Relaxed structures from a DFT study of an ordered alloy with P on 1 of 4 As sites in GaAs (F-43m); neutral Ga4As3P cell of symmetry P-43m, in tension along [111]

They can include metastable forms, forms that only their symmetry keeps from distorting, and reference structures, such as a clean host or a free molecule. Many lattices were held, and may come from another functional.

The crystal with its guest (Ga4As3P), relaxed in r2SCAN with its tensile strain held at 1% and its other strains free:
{"group": "R3m", "cell": {"a": 7.927, "c": 9.823}, "sites": [["As", "9b", 0.1667, 0.3334, 0.5828], ["Ga", "3a", 0, 0, 0.0049], ["Ga", "9b", 0.0058, 0.5029, 0.999], ["P", "3a", 0, 0, 0.2497]]}

The crystal with its guest (Ga4As3P), relaxed in r2SCAN with its tensile strain held at 2.5% and its other strains free:
{"group": "R3m", "cell": {"a": 7.909, "c": 9.968}, "sites": [["As", "9b", 0.1668, 0.3336, 0.5821], ["Ga", "3a", 0, 0, 0.0057], ["Ga", "9b", 0.0056, 0.5028, 0.9995], ["P", "3a", 0, 0, 0.2494]]}

The crystal with its guest (Ga4As3P), relaxed in r2SCAN with its tensile strain held at 5% and its other strains free:
{"group": "R3m", "cell": {"a": 7.881, "c": 10.212}, "sites": [["As", "9b", 0.1669, 0.3338, 0.5812], ["Ga", "3a", 0, 0, 0.0069], ["Ga", "9b", 0.0054, 0.5027, 0.0001], ["P", "3a", 0, 0, 0.2491]]}

The crystal with its guest (Ga4As3P), relaxed in r2SCAN with its tensile strain held at 7.5% and its other strains free:
{"group": "R3m", "cell": {"a": 7.862, "c": 10.455}, "sites": [["As", "9b", 0.167, 0.3341, 0.5807], ["Ga", "3a", 0, 0, 0.0073], ["Ga", "9b", 0.005, 0.5025, 0.0005], ["P", "3a", 0, 0, 0.249]]}

The crystal with its guest (Ga4As3P), relaxed in r2SCAN with its tensile strain held at 10% and its other strains free:
{"group": "R3m", "cell": {"a": 7.846, "c": 10.698}, "sites": [["As", "9b", 0.1671, 0.3342, 0.5807], ["Ga", "3a", 0, 0, 0.0073], ["Ga", "9b", 0.0049, 0.5025, 0.0005], ["P", "3a", 0, 0, 0.2491]]}

The crystal with its guest (Ga4As3P), relaxed in r2SCAN with its tensile strain held at 12.5% and its other strains free:
{"group": "R3m", "cell": {"a": 7.838, "c": 10.941}, "sites": [["As", "9b", 0.1672, 0.3343, 0.581], ["Ga", "3a", 0, 0, 0.0068], ["Ga", "9b", 0.0049, 0.5025, 0.9999], ["P", "3a", 0, 0, 0.2504]]}

The crystal with its guest (Ga4As3P), relaxed in r2SCAN with its tensile strain held at 17.5% and its other strains free:
{"group": "R3m", "cell": {"a": 7.834, "c": 11.427}, "sites": [["As", "9b", 0.1669, 0.3339, 0.5838], ["Ga", "3a", 0, 0, 0.0014], ["Ga", "9b", 0.0054, 0.5027, 0.9974], ["P", "3a", 0, 0, 0.2548]]}

The crystal with its guest (Ga4As3P), relaxed in r2SCAN with its tensile strain held at 15% and its other strains free:
{"group": "R3m", "cell": {"a": 7.831, "c": 11.184}, "sites": [["As", "9b", 0.1673, 0.3345, 0.582], ["Ga", "3a", 0, 0, 0.0053], ["Ga", "9b", 0.0048, 0.5024, 0.9989], ["P", "3a", 0, 0, 0.2522]]}

The crystal with its guest (Ga4As3P), relaxed in PBEsol with its tensile strain held at 1% and its other strains free:
{"group": "R3m", "cell": {"a": 7.913, "c": 9.805}, "sites": [["As", "9b", 0.1667, 0.3335, 0.5827], ["Ga", "3a", 0, 0, 0.0052], ["Ga", "9b", 0.0059, 0.5029, 0.999], ["P", "3a", 0, 0, 0.2497]]}

The crystal with its guest (Ga4As3P), relaxed in PBEsol with its tensile strain held at 2.5% and its other strains free:
{"group": "R3m", "cell": {"a": 7.892, "c": 9.95}, "sites": [["As", "9b", 0.1669, 0.3337, 0.5819], ["Ga", "3a", 0, 0, 0.0063], ["Ga", "9b", 0.0056, 0.5028, 0.9995], ["P", "3a", 0, 0, 0.2494]]}

The crystal with its guest (Ga4As3P), relaxed in PBEsol with its tensile strain held at 5% and its other strains free:
{"group": "R3m", "cell": {"a": 7.863, "c": 10.193}, "sites": [["As", "9b", 0.167, 0.3341, 0.5809], ["Ga", "3a", 0, 0, 0.0076], ["Ga", "9b", 0.0052, 0.5026, 0.0002], ["P", "3a", 0, 0, 0.2489]]}

The crystal with its guest (Ga4As3P), relaxed in PBEsol with its tensile strain held at 7.5% and its other strains free:
{"group": "R3m", "cell": {"a": 7.842, "c": 10.436}, "sites": [["As", "9b", 0.1672, 0.3343, 0.5803], ["Ga", "3a", 0, 0, 0.0083], ["Ga", "9b", 0.005, 0.5025, 0.0006], ["P", "3a", 0, 0, 0.2489]]}

The crystal with its guest (Ga4As3P), relaxed in PBEsol with its tensile strain held at 10% and its other strains free:
{"group": "R3m", "cell": {"a": 7.825, "c": 10.678}, "sites": [["As", "9b", 0.1672, 0.3345, 0.5801], ["Ga", "3a", 0, 0, 0.0085], ["Ga", "9b", 0.0049, 0.5025, 0.0008], ["P", "3a", 0, 0, 0.2489]]}

The crystal with its guest (Ga4As3P), relaxed in PBEsol with its tensile strain held at 12.5% and its other strains free:
{"group": "R3m", "cell": {"a": 7.814, "c": 10.921}, "sites": [["As", "9b", 0.1673, 0.3346, 0.5804], ["Ga", "3a", 0, 0, 0.008], ["Ga", "9b", 0.005, 0.5025, 0.0004], ["P", "3a", 0, 0, 0.2497]]}

The crystal with its guest (Ga4As3P), relaxed in PBEsol with its tensile strain held at 15% and its other strains free:
{"group": "R3m", "cell": {"a": 7.808, "c": 11.164}, "sites": [["As", "9b", 0.1673, 0.3347, 0.5812], ["Ga", "3a", 0, 0, 0.0069], ["Ga", "9b", 0.005, 0.5025, 0.9995], ["P", "3a", 0, 0, 0.251]]}

The crystal with its guest (Ga4As3P), relaxed in PBEsol with its tensile strain held at 17.5% and its other strains free:
{"group": "R3m", "cell": {"a": 7.809, "c": 11.406}, "sites": [["As", "9b", 0.1673, 0.3345, 0.5826], ["Ga", "3a", 0, 0, 0.0045], ["Ga", "9b", 0.0053, 0.5026, 0.9982], ["P", "3a", 0, 0, 0.2531]]}

The crystal with its guest (Ga4As3P), relaxed in PBEsol with its tensile strain held at 20% and its other strains free:
{"group": "R3m", "cell": {"a": 7.816, "c": 11.649}, "sites": [["As", "9b", 0.1671, 0.3342, 0.5847], ["Ga", "3a", 0, 0, 0.0008], ["Ga", "9b", 0.0057, 0.5029, 0.9963], ["P", "3a", 0, 0, 0.2562]]}

The crystal with its guest (Ga4As3P), relaxed in PBEsol with its tensile strain held at 15.95% and its other strains free:
{"group": "R3m", "cell": {"a": 7.809, "c": 11.256}, "sites": [["As", "9b", 0.1672, 0.3345, 0.5817], ["Ga", "3a", 0, 0, 0.0056], ["Ga", "9b", 0.0052, 0.5026, 0.9991], ["P", "3a", 0, 0, 0.2519]]}

The crystal with its guest (Ga4As3P), relaxed in RPBE with its tensile strain held at 1% and its other strains free:
{"group": "R3m", "cell": {"a": 8.106, "c": 10.043}, "sites": [["As", "9b", 0.1667, 0.3334, 0.5828], ["Ga", "3a", 0, 0, 0.0052], ["Ga", "9b", 0.0061, 0.5031, 0.9988], ["P", "3a", 0, 0, 0.2498]]}

The crystal with its guest (Ga4As3P), relaxed in RPBE with its tensile strain held at 2.5% and its other strains free:
{"group": "R3m", "cell": {"a": 8.091, "c": 10.192}, "sites": [["As", "9b", 0.1668, 0.3336, 0.5822], ["Ga", "3a", 0, 0, 0.0061], ["Ga", "9b", 0.0059, 0.5029, 0.9993], ["P", "3a", 0, 0, 0.2496]]}

The crystal with its guest (Ga4As3P), relaxed in RPBE with its tensile strain held at 5% and its other strains free:
{"group": "R3m", "cell": {"a": 8.065, "c": 10.441}, "sites": [["As", "9b", 0.167, 0.334, 0.5814], ["Ga", "3a", 0, 0, 0.0072], ["Ga", "9b", 0.0055, 0.5028, 0.9998], ["P", "3a", 0, 0, 0.2495]]}

The crystal with its guest (Ga4As3P), relaxed in RPBE with its tensile strain held at 7.5% and its other strains free:
{"group": "R3m", "cell": {"a": 8.049, "c": 10.69}, "sites": [["As", "9b", 0.167, 0.3341, 0.5811], ["Ga", "3a", 0, 0, 0.0074], ["Ga", "9b", 0.0055, 0.5028, 0], ["P", "3a", 0, 0, 0.2494]]}

The crystal with its guest (Ga4As3P), relaxed in RPBE with its tensile strain held at 10% and its other strains free:
{"group": "R3m", "cell": {"a": 8.036, "c": 10.938}, "sites": [["As", "9b", 0.1671, 0.3342, 0.5812], ["Ga", "3a", 0, 0, 0.007], ["Ga", "9b", 0.0055, 0.5027, 0.9998], ["P", "3a", 0, 0, 0.2501]]}

The crystal with its guest (Ga4As3P), relaxed in RPBE with its tensile strain held at 12.5% and its other strains free:
{"group": "R3m", "cell": {"a": 8.028, "c": 11.187}, "sites": [["As", "9b", 0.1671, 0.3342, 0.5819], ["Ga", "3a", 0, 0, 0.0058], ["Ga", "9b", 0.0056, 0.5028, 0.9991], ["P", "3a", 0, 0, 0.2513]]}

The crystal with its guest (Ga4As3P), relaxed in RPBE with its tensile strain held at 15% and its other strains free:
{"group": "R3m", "cell": {"a": 8.025, "c": 11.435}, "sites": [["As", "9b", 0.1671, 0.3341, 0.5832], ["Ga", "3a", 0, 0, 0.0036], ["Ga", "9b", 0.0058, 0.5029, 0.9979], ["P", "3a", 0, 0, 0.2532]]}

The crystal with its guest (Ga4As3P), relaxed in RPBE with its tensile strain held at 17.5% and its other strains free:
{"group": "R3m", "cell": {"a": 8.035, "c": 11.684}, "sites": [["As", "9b", 0.0084, 0.5042, 0.2514], ["Ga", "3a", 0, 0, 0.9727], ["Ga", "9b", 0.0124, 0.5062, 0.0034], ["P", "3a", 0, 0, 0.2628]]}

The crystal with its guest (Ga4As3P), relaxed in RPBE with its tensile strain held at 16.25% and its other strains free:
{"group": "R3m", "cell": {"a": 8.025, "c": 11.56}, "sites": [["As", "9b", 0.167, 0.3339, 0.5842], ["Ga", "3a", 0, 0, 0.0016], ["Ga", "9b", 0.006, 0.503, 0.997], ["P", "3a", 0, 0, 0.2547]]}

The crystal with its guest (Ga4As3P), relaxed in RPBE with its tensile strain held at 14.08% and its other strains free:
{"group": "R3m", "cell": {"a": 8.024, "c": 11.344}, "sites": [["As", "9b", 0.167, 0.334, 0.5827], ["Ga", "3a", 0, 0, 0.0041], ["Ga", "9b", 0.0059, 0.5029, 0.9984], ["P", "3a", 0, 0, 0.2526]]}
